Relaxed point defects in Mg3WN4 (Pmn21)

Each is one defect in a periodic cell, named by the atoms that it adds and removes. Nearby atoms may have rearranged, and its site needn't be the most stable one. Unless it was free, the lattice is the bulk crystal's, which may come from another functional.

N in place of one Mg atom (Mg23N33W8, charge +3), loosely relaxed in r2SCAN:
64
Lattice="6.7336 5.8209 -5.2435 6.7336 -5.8209 -5.2435 -6.7336 5.8209 -5.2435" pbc="T T T"
W 6.813 4.769 -13.181
Mg 3.356 4.89 -13.097
N 8.299 3.863 -12.613
N 5.238 3.996 -12.593
N 3.461 6.834 -12.397
Mg 1.744 9.655 -10.562
Mg 6.783 0.917 -10.495
W 10.117 0.996 -10.522
Mg 8.404 3.837 -10.462
Mg 5.07 3.903 -10.479
W 3.426 6.809 -10.544
W 3.421 0.951 -10.413
Mg 1.681 4.051 -10.38
N 3.419 5.019 -9.972
N 1.851 7.679 -9.99
N 4.942 1.848 -9.922
N 8.556 1.866 -9.949
N -0.043 4.863 -9.774
N 6.757 4.851 -9.801
N 0.047 10.554 -9.759
N 1.738 1.581 -9.378
N 1.721 1.242 -8.077
Mg 3.394 -1.148 -7.91
W 6.744 -0.988 -7.86
Mg 8.435 1.904 -7.855
Mg -1.643 2.039 -7.898
Mg 5.104 1.974 -7.852
W 6.758 4.841 -7.934
W -0.02 4.893 -7.908
Mg 3.377 4.898 -7.86
Mg 1.672 7.654 -7.884
Mg -1.725 7.78 -7.892
Mg -3.373 4.913 -7.842
N 0.5 0.918 -7.494
N 2.898 1.084 -7.416
N 8.309 3.941 -7.387
N 5.201 3.956 -7.371
N -0.081 6.703 -7.361
N 5.175 -1.878 -7.315
N 6.715 0.812 -7.331
N -1.584 3.986 -7.321
N 1.537 4.126 -7.339
N 8.296 -1.88 -7.224
N 3.397 6.843 -7.126
N -3.431 6.899 -6.994
W 3.22 1.025 -5.377
Mg -1.607 3.863 -5.253
Mg 5.015 3.919 -5.291
Mg 1.714 3.96 -5.298
Mg 6.637 -4.931 -5.223
Mg 5.038 -1.909 -5.229
Mg 0.045 0.978 -5.178
Mg 6.73 0.96 -5.245
N 4.799 1.87 -4.9
N 3.301 -0.721 -4.806
N 4.943 -3.921 -4.7
N -1.743 1.872 -4.723
N 1.812 1.919 -4.656
N -3.295 4.996 -4.723
N 3.391 5.029 -4.709
N 0.039 4.807 -4.462
Mg -1.641 1.919 -2.606
Mg 1.632 1.986 -2.582
N 0.041 0.791 -2.053

N in place of one Mg atom (Mg23N33W8, charge -1, atomic moments summing to 1.4 μB), loosely relaxed in r2SCAN:
64
Lattice="6.7336 5.8209 -5.2435 6.7336 -5.8209 -5.2435 -6.7336 5.8209 -5.2435" pbc="T T T"
W 6.727 4.775 -13.119
N 5.133 3.907 -12.573
N 8.315 3.883 -12.572
N 3.372 6.811 -12.435
W 10.037 0.899 -10.579
W 3.357 6.814 -10.57
Mg 6.738 0.913 -10.495
W 3.441 0.99 -10.547
Mg 5.016 3.839 -10.505
Mg 8.448 3.847 -10.514
Mg 1.677 3.894 -10.489
Mg 1.679 9.795 -10.495
N 5.024 1.846 -9.972
N 8.542 1.822 -9.967
N 3.368 5.037 -9.995
N 1.816 7.73 -10.016
N 2.085 2.003 -9.932
N 6.737 4.683 -9.82
N 0.037 4.945 -9.774
N -0.742 2.252 -9.735
N -0.025 10.515 -9.676
Mg 1.617 1.868 -7.952
W 6.723 4.799 -7.967
Mg 3.337 -0.954 -7.867
W 6.729 -1.005 -7.921
Mg 10.098 -0.981 -7.867
Mg 5.05 1.926 -7.893
Mg 8.405 1.938 -7.862
W 0.002 4.849 -7.924
Mg 3.358 4.818 -7.912
Mg -1.668 7.746 -7.885
Mg 1.655 7.755 -7.927
Mg -1.57 1.916 -7.625
N 6.734 0.788 -7.375
N 1.537 3.921 -7.37
N 5.145 3.93 -7.358
N 8.302 3.942 -7.351
N 5.167 -1.903 -7.341
N 8.277 -1.882 -7.345
N -1.566 3.965 -7.348
N 0.021 6.621 -7.337
N 0.03 0.744 -7.24
N -3.346 6.825 -7.179
N 3.329 6.779 -7.178
N 3.358 1 -7.137
Mg 5.1 -1.754 -5.283
W 3.365 0.984 -5.289
Mg 6.744 1.02 -5.285
Mg 1.658 3.815 -5.283
Mg 5.053 3.904 -5.272
Mg -1.727 3.917 -5.244
Mg 0.024 0.867 -5.112
N -1.822 1.893 -4.788
N 3.306 4.957 -4.759
N 4.878 -4.062 -4.736
N 3.37 -0.824 -4.733
N 1.827 1.866 -4.7
N 4.927 1.881 -4.745
N -3.367 5.012 -4.693
N 0.004 4.78 -4.531
Mg -1.679 1.911 -2.667
Mg 3.354 -0.936 -2.623
Mg 1.662 1.898 -2.566
N -0.03 0.781 -2.435

N in place of one Mg atom (Mg23N33W8, charge -3), loosely relaxed in r2SCAN:
64
Lattice="6.7336 5.8209 -5.2435 6.7336 -5.8209 -5.2435 -6.7336 5.8209 -5.2435" pbc="T T T"
W 6.753 4.795 -13.096
Mg 3.391 4.88 -13.108
N 5.154 3.912 -12.556
N 8.339 3.924 -12.533
N 3.35 6.783 -12.294
W 10.161 0.971 -10.611
Mg 6.758 0.921 -10.535
W 3.421 0.98 -10.544
Mg 5.018 3.83 -10.494
Mg 8.519 3.806 -10.473
Mg 1.683 3.87 -10.486
Mg 0.017 6.774 -10.486
W 3.356 6.794 -10.452
Mg 1.704 9.741 -10.521
N 5.006 1.829 -9.968
N 8.493 1.807 -10.035
N 3.365 4.98 -9.951
N 1.791 7.714 -9.955
N 2.026 1.962 -9.93
N 6.763 4.664 -9.867
N -0.021 4.803 -9.77
N 0.049 10.487 -9.645
Mg 8.484 1.907 -7.958
W 6.782 4.785 -8.014
W 6.755 -0.972 -7.922
Mg 3.343 -0.925 -7.866
Mg 1.625 1.887 -7.92
Mg 5.097 1.937 -7.885
W 0.007 4.824 -7.906
Mg 3.372 4.838 -7.877
Mg -3.307 4.858 -7.904
Mg -1.663 7.766 -7.909
Mg 1.663 7.767 -7.87
Mg -1.644 1.917 -7.658
N 5.174 -1.818 -7.398
N 5.197 3.948 -7.372
N 8.362 3.923 -7.391
N -0.006 6.623 -7.394
N 8.298 -1.884 -7.334
N 0.018 0.782 -7.251
N 6.775 0.813 -7.349
N 1.558 3.921 -7.348
N 3.298 6.772 -7.264
N 3.376 1.04 -7.174
N -1.513 3.981 -7.23
N -3.328 6.816 -7.178
N 5.246 -4.16 -5.44
Mg 5.057 -1.97 -5.297
W 3.393 1.04 -5.318
Mg 1.736 3.91 -5.257
Mg 5.101 3.984 -5.271
Mg 0.028 0.897 -5.071
Mg -1.694 3.883 -5.147
N 3.391 -0.736 -4.761
N 4.963 1.923 -4.761
N -1.811 1.877 -4.691
N 1.855 1.927 -4.725
N -3.366 5.005 -4.701
N 3.398 5.008 -4.718
N 0.036 4.81 -4.529
N 4.388 -3.55 -4.259
Mg 1.708 1.924 -2.599
N 0.068 0.763 -2.545
Mg -1.626 1.889 -2.397

N in place of one Mg atom (Mg23N33W8, charge -5), loosely relaxed in r2SCAN:
64
Lattice="6.7336 5.8209 -5.2435 6.7336 -5.8209 -5.2435 -6.7336 5.8209 -5.2435" pbc="T T T"
Mg 3.574 4.971 -13.181
W 6.731 4.775 -13.084
N 5.175 3.887 -12.506
N 8.288 3.888 -12.506
N 3.43 6.839 -12.323
Mg 1.515 3.796 -10.693
Mg 1.632 9.68 -10.551
Mg 6.733 0.846 -10.466
W 3.357 0.984 -10.531
W 10.108 0.982 -10.529
Mg 4.941 3.762 -10.453
Mg 8.523 3.762 -10.452
W 3.377 6.777 -10.473
Mg -0.002 6.713 -10.392
N 3.314 4.974 -9.951
N 4.988 1.756 -9.938
N 8.477 1.756 -9.937
N 6.732 4.563 -9.914
N 1.806 7.688 -9.928
N 2.053 2.003 -9.809
N -0.002 4.818 -9.584
N -0.002 10.437 -9.644
W 6.731 4.628 -8.051
W 6.733 -1.126 -7.9
Mg 3.156 -0.85 -7.937
N 4.881 -1.68 -7.771
N 8.583 -1.677 -7.753
Mg 5.067 1.755 -7.841
Mg 8.396 1.755 -7.839
Mg -1.623 1.968 -7.804
Mg 1.621 1.968 -7.808
W -0.002 4.823 -7.754
Mg -3.363 4.851 -7.821
Mg 3.36 4.852 -7.822
Mg -1.712 7.743 -7.842
Mg 1.708 7.744 -7.843
N 5.134 3.805 -7.396
N 8.328 3.806 -7.397
N -0.001 0.771 -7.261
N -0.002 6.659 -7.31
N 6.73 0.687 -7.205
N -1.577 3.954 -7.182
N 1.575 3.953 -7.184
N -3.438 6.853 -7.164
N 3.433 6.852 -7.162
N 3.301 1.017 -7.08
N 6.728 -2.777 -6.619
Mg 5.216 -2.027 -5.445
Mg 5.097 3.859 -5.307
W 3.353 0.957 -5.229
Mg -0.002 0.821 -5.051
Mg -1.775 3.886 -4.955
Mg 1.771 3.884 -4.972
N -3.526 5.008 -4.781
N 3.52 5.005 -4.778
N 3.416 -0.846 -4.706
N -1.81 1.81 -4.654
N 1.807 1.811 -4.654
N 4.924 1.867 -4.683
N 4.676 -3.819 -4.562
N 0.002 4.746 -4.582
N -0.001 0.565 -2.561
Mg -1.499 2.033 -2.441
Mg 1.491 2.033 -2.439

N in place of one Mg atom (Mg23N33W8, charge +2, atomic moments summing to 0.7 μB), loosely relaxed in r2SCAN:
64
Lattice="6.7336 5.8209 -5.2435 6.7336 -5.8209 -5.2435 -6.7336 5.8209 -5.2435" pbc="T T T"
W 6.824 4.773 -13.197
Mg 3.357 4.884 -13.082
N 8.312 3.869 -12.611
N 5.241 4.004 -12.59
N 3.462 6.836 -12.401
Mg 1.756 9.657 -10.558
Mg 6.762 0.923 -10.486
W 10.121 0.996 -10.517
Mg 8.417 3.85 -10.469
Mg 5.07 3.889 -10.472
W 3.422 6.8 -10.547
W 3.401 0.938 -10.409
Mg 1.683 3.944 -10.323
N 8.555 1.866 -9.952
N 3.407 5.01 -9.979
N 1.85 7.675 -9.99
N 4.931 1.848 -9.912
N -0.034 4.853 -9.773
N 6.758 4.856 -9.8
N 0.056 10.551 -9.78
N 1.762 1.636 -9.429
N 1.709 1.324 -8.063
Mg 3.385 -1.08 -7.894
W 6.744 -0.992 -7.853
Mg 8.432 1.907 -7.857
Mg -1.593 2.016 -7.889
W 6.758 4.843 -7.935
Mg -3.369 4.917 -7.858
W -0.023 4.898 -7.907
Mg 3.38 4.9 -7.865
Mg 1.674 7.666 -7.879
Mg -1.736 7.786 -7.895
Mg 5.055 1.963 -7.841
N 0.447 0.907 -7.51
N 2.918 1.049 -7.39
N 8.309 3.942 -7.387
N 5.198 3.958 -7.376
N -0.086 6.711 -7.363
N 5.171 -1.876 -7.317
N 6.708 0.813 -7.335
N -1.58 3.98 -7.321
N 1.541 4.15 -7.331
N 8.291 -1.888 -7.21
N 3.399 6.842 -7.123
N -3.441 6.894 -6.997
W 3.218 1.029 -5.39
Mg 5.022 3.918 -5.292
Mg 1.716 3.954 -5.296
Mg 6.68 -4.919 -5.208
Mg 5.029 -1.906 -5.226
Mg 0.049 0.973 -5.244
Mg 6.729 0.952 -5.247
Mg -1.613 3.861 -5.25
N 4.805 1.875 -4.899
N 3.31 -0.725 -4.792
N 4.948 -3.926 -4.701
N -1.743 1.861 -4.729
N 1.806 1.917 -4.662
N -3.291 4.977 -4.723
N 3.393 5.028 -4.701
N 0.041 4.804 -4.458
Mg -1.642 1.921 -2.612
Mg 1.63 1.977 -2.589
N 0.034 0.791 -2.051

N in place of one Mg atom (Mg23N33W8, charge +4, atomic moments summing to 0.6 μB), loosely relaxed in r2SCAN:
64
Lattice="6.7336 5.8209 -5.2435 6.7336 -5.8209 -5.2435 -6.7336 5.8209 -5.2435" pbc="T T T"
W 6.813 4.781 -13.172
Mg 3.366 4.895 -13.09
N 8.297 3.865 -12.608
N 5.242 3.998 -12.591
N 3.453 6.837 -12.4
Mg 1.738 9.656 -10.562
Mg 6.76 0.924 -10.452
W 10.113 0.99 -10.525
Mg 8.406 3.835 -10.459
Mg 5.076 3.901 -10.482
W 3.423 6.811 -10.55
W 3.413 0.955 -10.414
Mg 1.687 4.068 -10.446
N 8.546 1.854 -9.966
N 3.413 5.011 -9.988
N 1.843 7.673 -9.995
N 4.934 1.851 -9.926
N 6.759 4.847 -9.799
N -0.041 4.853 -9.752
N 0.052 10.562 -9.747
N 1.734 1.601 -9.369
N 1.722 1.256 -8.066
Mg 3.389 -1.148 -7.911
W 6.732 -0.995 -7.884
Mg 8.428 1.901 -7.862
Mg -1.653 2.017 -7.907
Mg 5.098 1.966 -7.858
W 6.765 4.833 -7.935
W -0.067 4.913 -7.912
Mg 3.466 4.908 -7.897
Mg 1.689 7.677 -7.902
Mg -1.746 7.806 -7.894
N 0.5 0.938 -7.48
N 2.899 1.11 -7.405
N 5.216 3.936 -7.363
N 8.312 3.932 -7.386
N -0.084 6.682 -7.361
N 5.173 -1.887 -7.328
N 8.29 -1.881 -7.26
N 6.708 0.799 -7.346
N -1.577 3.988 -7.331
N 1.592 4.2 -7.267
N 3.386 6.818 -7.136
N -3.425 6.894 -6.997
W 3.231 1.019 -5.367
Mg 5.028 -1.921 -5.252
Mg 6.729 0.969 -5.27
Mg 5.029 3.915 -5.283
Mg 6.637 -4.934 -5.223
Mg 0.045 0.97 -5.177
Mg -1.63 3.862 -5.238
Mg 1.739 3.941 -5.188
N 4.808 1.863 -4.88
N 3.313 -0.728 -4.802
N 4.934 -3.92 -4.708
N -1.747 1.871 -4.731
N -3.304 5.003 -4.72
N 3.408 5.03 -4.697
N 1.817 1.904 -4.649
N 0.024 4.806 -4.49
Mg 3.335 -0.904 -2.604
Mg -1.641 1.909 -2.611
Mg 1.627 1.967 -2.576
N 0.037 0.782 -2.05

N in place of one Mg atom (Mg23N33W8, charge -4, atomic moments summing to 0.7 μB), loosely relaxed in r2SCAN:
64
Lattice="6.7336 5.8209 -5.2435 6.7336 -5.8209 -5.2435 -6.7336 5.8209 -5.2435" pbc="T T T"
Mg 3.546 4.948 -13.155
W 6.731 4.772 -13.093
N 5.174 3.883 -12.514
N 8.29 3.883 -12.514
N 3.426 6.838 -12.332
Mg 1.566 3.842 -10.636
Mg 6.732 0.85 -10.458
W 3.364 0.978 -10.53
W 10.1 0.978 -10.528
Mg 4.957 3.773 -10.46
Mg 8.506 3.773 -10.46
W 3.378 6.783 -10.481
Mg 1.649 9.698 -10.533
Mg -0.002 6.742 -10.411
N 4.984 1.766 -9.939
N 8.479 1.766 -9.94
N 2.028 1.996 -9.853
N 6.731 4.583 -9.893
N 3.326 4.985 -9.948
N 1.81 7.689 -9.936
N -0.002 10.446 -9.652
N -0.004 4.839 -9.621
W 6.732 4.646 -8.03
W 6.735 -1.111 -7.867
Mg 3.184 -0.873 -7.911
Mg 5.058 1.794 -7.842
Mg 8.406 1.795 -7.842
Mg -1.62 1.944 -7.842
Mg 1.616 1.944 -7.846
Mg -3.364 4.844 -7.833
W -0.003 4.823 -7.789
Mg 3.361 4.845 -7.832
Mg -1.703 7.738 -7.845
Mg 1.7 7.738 -7.845
N 4.898 -1.738 -7.583
N 8.567 -1.738 -7.574
N 5.136 3.823 -7.381
N 8.328 3.823 -7.382
N -0.001 0.768 -7.268
N -0.002 6.641 -7.305
N 6.732 0.702 -7.235
N -1.568 3.942 -7.214
N 1.565 3.941 -7.218
N -3.416 6.827 -7.16
N 3.413 6.828 -7.159
N 3.303 1.018 -7.089
N 6.725 -2.715 -6.673
Mg 5.161 -1.981 -5.393
Mg 5.081 3.877 -5.29
W 3.352 0.962 -5.237
Mg -0.002 0.824 -5.086
Mg -1.752 3.863 -5.06
Mg 1.75 3.862 -5.068
N 3.404 -0.836 -4.706
N -1.806 1.822 -4.653
N 1.804 1.823 -4.652
N 4.92 1.868 -4.692
N -3.473 4.999 -4.747
N 3.468 4.998 -4.748
N 4.7 -3.825 -4.604
N 0.001 4.734 -4.519
N -0.001 0.582 -2.515
Mg -1.539 1.973 -2.484
Mg 1.535 1.975 -2.481

N in place of one W atom (Mg24N33W7, charge +1, atomic moments summing to 1.3 μB), loosely relaxed in r2SCAN:
64
Lattice="6.7336 5.8209 -5.2435 6.7336 -5.8209 -5.2435 -6.7336 5.8209 -5.2435" pbc="T T T"
W 6.71 4.79 -13.165
Mg 3.34 4.901 -13.052
N 5.15 3.901 -12.603
N 8.26 3.86 -12.62
N 3.395 6.909 -12.428
W 3.387 6.865 -10.572
Mg 6.698 0.847 -10.494
W 3.347 0.989 -10.537
W 10.082 0.99 -10.536
Mg 5.039 3.88 -10.507
Mg 8.411 3.866 -10.518
Mg -0.009 6.805 -10.468
Mg 1.694 9.71 -10.493
Mg 1.677 3.924 -10.213
N 8.483 1.844 -10.016
N 1.777 1.851 -9.959
N 4.923 1.861 -9.984
N 3.402 5.078 -10.012
N 1.805 7.695 -9.981
N 6.731 4.806 -9.78
N -0.014 10.624 -9.772
N -0.14 4.906 -9.355
N -0.53 5.133 -8.088
Mg 3.361 -0.999 -7.875
W 6.745 -0.995 -7.865
Mg 1.651 1.799 -7.878
Mg 5.044 1.913 -7.864
Mg 8.38 1.932 -7.896
Mg -1.601 1.977 -7.9
W 6.751 4.825 -7.927
Mg 3.498 4.935 -7.906
Mg 1.643 7.643 -7.908
Mg -1.756 7.75 -7.904
N -1.358 4.245 -7.483
N -0.17 6.285 -7.476
N 1.933 3.745 -7.4
N 8.315 3.941 -7.354
N 5.185 -1.87 -7.285
N -0.026 0.756 -7.334
N 6.725 0.794 -7.312
N 5.222 3.918 -7.342
N 8.257 -1.843 -7.161
N 3.363 0.945 -7.145
N -3.406 6.843 -7.145
N 3.369 6.836 -7.149
Mg 6.698 -4.896 -5.267
W 3.351 0.975 -5.294
Mg 1.729 3.877 -5.311
Mg -1.629 3.972 -5.282
Mg 5.001 -1.933 -5.203
Mg 0.002 0.944 -5.226
Mg 5.016 3.888 -5.25
N -1.794 1.962 -4.769
N -3.351 5.01 -4.755
N 4.904 -3.928 -4.713
N 3.339 -0.814 -4.721
N 1.813 1.879 -4.699
N 4.912 1.868 -4.733
N 3.362 5.036 -4.701
N 0.062 4.771 -4.488
Mg 3.306 -0.883 -2.647
Mg -1.67 1.96 -2.643
Mg 1.634 1.98 -2.581
N -0.019 0.799 -2.126

N in place of one W atom (Mg24N33W7, charge -3), loosely relaxed in r2SCAN:
64
Lattice="6.7336 5.8209 -5.2435 6.7336 -5.8209 -5.2435 -6.7336 5.8209 -5.2435" pbc="T T T"
W 6.733 4.76 -13.171
N 5.149 3.901 -12.616
N 8.317 3.901 -12.616
N 3.335 6.663 -12.391
Mg 6.733 0.908 -10.604
W 3.381 6.785 -10.551
W 3.338 1.012 -10.543
W 10.129 1.012 -10.543
Mg 4.991 3.883 -10.513
Mg 8.476 3.882 -10.514
Mg 1.723 9.727 -10.514
N 4.915 1.886 -9.981
N 8.552 1.887 -9.981
N 1.843 7.746 -10.028
N 1.773 1.839 -9.942
N 3.392 5.043 -9.902
N 6.734 4.766 -9.819
N -0.001 10.621 -9.784
Mg 1.64 3.939 -9.486
N -0.004 5.263 -9.337
W 6.734 -0.984 -8.023
W 6.734 4.831 -7.95
N -0.006 5.457 -8.012
Mg -1.716 7.737 -7.96
Mg 1.714 7.736 -7.959
Mg 3.437 -1.03 -7.909
Mg 10.03 -1.032 -7.91
Mg 5.02 1.918 -7.875
Mg 8.451 1.919 -7.873
Mg -1.711 1.806 -7.795
Mg 1.711 1.806 -7.795
Mg 3.485 4.898 -7.78
N 5.227 -1.888 -7.456
N -2.013 3.691 -7.49
N 2.012 3.691 -7.494
N -0.002 6.727 -7.532
N 8.242 -1.886 -7.45
N 6.736 0.824 -7.399
N 0.001 0.697 -7.335
N 5.246 3.924 -7.332
N 8.221 3.925 -7.331
N -3.411 6.878 -7.162
N 3.41 6.879 -7.162
N 3.401 0.845 -7.149
Mg -1.671 3.889 -5.552
Mg 1.672 3.885 -5.553
Mg 6.733 -4.87 -5.272
W 3.353 0.964 -5.309
Mg 6.734 1.059 -5.315
Mg 5.01 3.906 -5.272
Mg 0 0.913 -5.248
N -1.782 1.852 -4.774
N 1.782 1.852 -4.774
N 4.891 1.925 -4.785
N -3.364 5.038 -4.773
N 3.365 5.038 -4.774
N 4.959 -3.984 -4.695
N 3.343 -0.779 -4.661
N 0.001 4.807 -4.671
Mg 5.091 -1.885 -4.241
Mg -1.635 1.97 -2.664
Mg 1.635 1.972 -2.663
Mg 3.248 -0.924 -2.539
N 0 0.802 -2.132

N in place of one W atom (Mg24N33W7, charge -5, atomic moments summing to 1.3 μB), loosely relaxed in r2SCAN:
64
Lattice="6.7336 5.8209 -5.2435 6.7336 -5.8209 -5.2435 -6.7336 5.8209 -5.2435" pbc="T T T"
W 6.739 4.818 -13.187
N 5.149 4.016 -12.611
N 8.31 3.995 -12.596
N 3.418 6.818 -12.409
Mg 6.718 0.859 -10.664
W 10.127 0.997 -10.561
W 3.33 1.026 -10.524
Mg 4.978 3.896 -10.522
Mg 8.422 3.866 -10.525
W 3.405 6.821 -10.536
Mg 1.743 9.726 -10.522
Mg 0.007 6.733 -10.31
N 8.609 1.914 -9.952
N 1.884 7.759 -9.979
N 1.783 1.862 -9.923
N 4.864 1.928 -9.945
N 3.394 5.075 -9.91
N 6.724 4.8 -9.804
N 0.017 10.63 -9.811
N 6.779 -0.893 -9.59
Mg 1.469 4.034 -9.519
N -1.402 3.991 -8.193
Mg 10.081 -0.924 -7.932
Mg -1.635 1.9 -7.913
Mg 5.103 1.919 -7.872
Mg 8.432 1.923 -7.877
W 6.78 4.834 -7.943
Mg -3.327 4.938 -7.892
Mg 1.647 7.732 -7.869
Mg -1.654 7.759 -7.854
Mg 3.395 -0.965 -7.848
Mg 1.728 1.895 -7.793
Mg 3.418 4.878 -7.776
N 5.109 -1.941 -7.46
N 8.416 -1.905 -7.541
W 6.82 -0.962 -7.521
N 1.817 3.807 -7.477
N 0.008 0.778 -7.369
N 8.347 3.972 -7.38
N -0.008 6.901 -7.399
N 6.783 0.963 -7.311
N 5.266 3.954 -7.325
N 3.423 0.945 -7.151
N -3.411 6.85 -7.152
N 3.409 6.862 -7.166
N -1.769 3.815 -6.946
N 6.806 -1.029 -5.46
Mg 1.553 3.996 -5.46
Mg 6.776 -4.856 -5.278
Mg -0.005 0.942 -5.276
W 3.354 0.995 -5.311
Mg 5.027 3.886 -5.257
Mg 5.088 -1.908 -5.15
Mg -1.613 3.965 -4.881
N 4.98 -4.006 -4.763
N 1.772 1.866 -4.8
N 3.383 5.027 -4.794
N 3.309 -0.792 -4.744
N -1.762 1.848 -4.694
N 4.871 1.92 -4.718
N -3.401 5.064 -4.686
Mg 1.686 1.986 -2.691
Mg -1.637 1.929 -2.615
N 0.043 0.8 -2.135

N in place of one W atom (Mg24N33W7, charge -7), loosely relaxed in r2SCAN:
64
Lattice="6.7336 5.8209 -5.2435 6.7336 -5.8209 -5.2435 -6.7336 5.8209 -5.2435" pbc="T T T"
W 6.742 4.796 -13.194
N 5.131 4.009 -12.629
N 8.326 4.003 -12.589
N 3.414 6.771 -12.415
Mg 6.72 0.916 -10.584
W 10.118 0.96 -10.582
Mg 1.803 9.733 -10.562
Mg 0.054 0.934 -10.507
W 3.324 1.036 -10.511
Mg 4.964 3.915 -10.546
Mg 8.434 3.88 -10.513
W 3.4 6.83 -10.537
Mg 0.005 6.82 -10.446
N 1.869 7.774 -9.984
N 1.768 1.88 -9.93
N 8.64 1.937 -9.945
N 4.847 1.964 -9.937
N 3.371 5.074 -9.916
N 6.714 4.819 -9.825
N 0.041 10.591 -9.823
N 6.788 -0.838 -9.552
Mg 1.345 4.085 -9.425
N -1.429 3.901 -8.28
W 6.798 4.833 -7.957
Mg 10.039 -0.958 -7.932
Mg 5.099 1.936 -7.88
Mg 8.454 1.923 -7.887
Mg -1.651 1.954 -7.914
Mg -3.144 4.861 -7.856
Mg -1.652 7.735 -7.856
Mg 1.652 7.745 -7.876
Mg 3.413 -0.957 -7.815
Mg 1.702 1.905 -7.805
Mg 3.443 4.868 -7.809
N 8.383 -1.977 -7.535
W 6.801 -1.005 -7.506
N 1.858 3.808 -7.46
N 5.105 -1.961 -7.418
N 0 0.762 -7.409
N 8.374 3.983 -7.418
N 6.774 0.998 -7.349
N 5.28 3.957 -7.32
N 0.007 6.993 -7.292
N 3.412 0.973 -7.169
N 3.385 6.834 -7.193
N -3.402 6.819 -7.145
N -1.709 3.707 -6.878
N 6.823 -0.938 -5.479
Mg 1.494 4.011 -5.479
Mg -0.048 0.983 -5.317
W 3.332 1.017 -5.323
Mg 5.023 3.889 -5.257
Mg 5.124 -1.895 -5.023
Mg -1.59 3.969 -4.956
N 4.984 -4.072 -4.844
N 3.299 -0.756 -4.791
N 1.734 1.87 -4.808
N 3.36 4.991 -4.787
N 4.87 1.929 -4.716
N -1.782 1.811 -4.613
N -3.4 5.093 -4.638
Mg 1.693 1.928 -2.702
Mg -1.639 1.912 -2.56
N 0.055 0.786 -2.118

N in place of one W atom (Mg24N33W7, charge +2, atomic moments summing to 2.1 μB), loosely relaxed in r2SCAN:
64
Lattice="6.7336 5.8209 -5.2435 6.7336 -5.8209 -5.2435 -6.7336 5.8209 -5.2435" pbc="T T T"
W 6.717 4.793 -13.158
Mg 3.357 4.896 -13.07
N 5.155 3.902 -12.6
N 8.27 3.875 -12.612
N 3.379 6.884 -12.418
W 3.375 6.857 -10.563
Mg 6.704 0.864 -10.466
W 3.348 1.003 -10.52
W 10.08 0.989 -10.541
Mg 5.039 3.883 -10.505
Mg 8.406 3.871 -10.512
Mg 1.694 9.72 -10.494
Mg 1.694 3.917 -10.354
N 8.488 1.844 -10.019
N 4.931 1.86 -9.991
N 3.38 5.064 -9.997
N 1.797 7.699 -9.982
N 1.785 1.895 -9.919
N 6.727 4.801 -9.77
N -0.009 10.632 -9.763
N -0.125 4.89 -9.348
N -0.522 5.124 -8.107
Mg 3.363 -0.988 -7.874
W 6.738 -0.993 -7.88
Mg 1.641 1.754 -7.854
Mg -1.623 1.919 -7.902
Mg 5.051 1.917 -7.871
Mg 8.387 1.933 -7.897
W 6.753 4.825 -7.918
Mg 3.545 4.965 -7.914
Mg 1.682 7.69 -7.916
Mg -1.781 7.765 -7.904
N -1.343 4.259 -7.51
N -0.173 6.257 -7.506
N 1.961 3.75 -7.366
N 8.315 3.935 -7.351
N 5.187 -1.87 -7.293
N -0.034 0.756 -7.322
N 6.728 0.791 -7.322
N 5.22 3.914 -7.34
N 8.267 -1.857 -7.232
N 3.37 6.843 -7.152
N 3.372 0.957 -7.142
N -3.414 6.851 -7.129
Mg 6.708 -4.886 -5.255
W 3.359 0.978 -5.29
Mg 5.03 3.89 -5.251
Mg 4.972 -1.948 -5.224
Mg -0.014 0.931 -5.22
Mg 6.72 1.016 -5.248
Mg 1.723 3.862 -5.173
Mg -1.655 3.956 -5.247
N -1.809 1.95 -4.764
N -3.355 5.025 -4.752
N 4.897 -3.931 -4.71
N 3.343 -0.809 -4.721
N 1.804 1.868 -4.713
N 4.915 1.871 -4.725
N 3.359 5.023 -4.725
N 0.036 4.779 -4.507
Mg 3.278 -0.865 -2.65
Mg -1.662 1.957 -2.64
Mg 1.627 1.954 -2.595
N -0.02 0.797 -2.114

N in place of one W atom (Mg24N33W7, charge -2, atomic moments summing to 0.7 μB), loosely relaxed in r2SCAN:
64
Lattice="6.7336 5.8209 -5.2435 6.7336 -5.8209 -5.2435 -6.7336 5.8209 -5.2435" pbc="T T T"
W 6.734 4.769 -13.171
N 5.162 3.886 -12.62
N 8.305 3.885 -12.621
N 3.353 6.738 -12.403
Mg 6.733 0.861 -10.56
W 3.385 6.804 -10.554
W 3.347 1 -10.541
W 10.12 1 -10.541
Mg 5.011 3.874 -10.519
Mg 8.455 3.874 -10.519
Mg 1.722 9.723 -10.502
N 4.932 1.872 -9.993
N 8.534 1.872 -9.994
N 1.836 7.732 -10.007
N 1.783 1.835 -9.941
N 3.412 5.049 -9.933
N 6.733 4.775 -9.803
N 0 10.623 -9.785
Mg 1.662 3.932 -9.65
N -0.002 5.197 -9.408
N -0.007 5.357 -8.098
W 6.734 -1 -7.958
Mg 3.427 -1.007 -7.88
Mg 10.041 -1.005 -7.88
Mg 5.045 1.912 -7.888
Mg 8.422 1.911 -7.888
W 6.734 4.823 -7.94
Mg -1.703 7.707 -7.937
Mg 1.701 7.704 -7.937
Mg -1.67 1.85 -7.814
Mg 1.673 1.85 -7.812
Mg 3.464 4.906 -7.811
N -1.86 3.798 -7.524
N 1.862 3.797 -7.523
N -0.002 6.553 -7.508
N 8.252 -1.873 -7.352
N 6.734 0.819 -7.382
N 5.217 -1.874 -7.349
N 0.001 0.707 -7.324
N 5.222 3.922 -7.337
N 8.248 3.922 -7.338
N 3.382 0.914 -7.159
N -3.406 6.867 -7.156
N 3.405 6.866 -7.156
Mg -1.663 3.899 -5.508
Mg 1.663 3.899 -5.509
Mg 6.734 -4.876 -5.274
W 3.349 0.982 -5.31
Mg 6.734 1.061 -5.314
Mg 5.012 3.902 -5.258
Mg 0 0.924 -5.232
N -1.79 1.883 -4.765
N 1.79 1.882 -4.766
N 4.898 1.911 -4.763
N -3.354 5.028 -4.764
N 3.353 5.029 -4.763
N 4.95 -3.986 -4.697
N 3.32 -0.774 -4.69
N -0.001 4.77 -4.602
Mg 5.07 -1.89 -4.414
Mg 3.27 -0.912 -2.569
Mg -1.643 1.984 -2.641
Mg 1.643 1.984 -2.642
N 0 0.797 -2.137
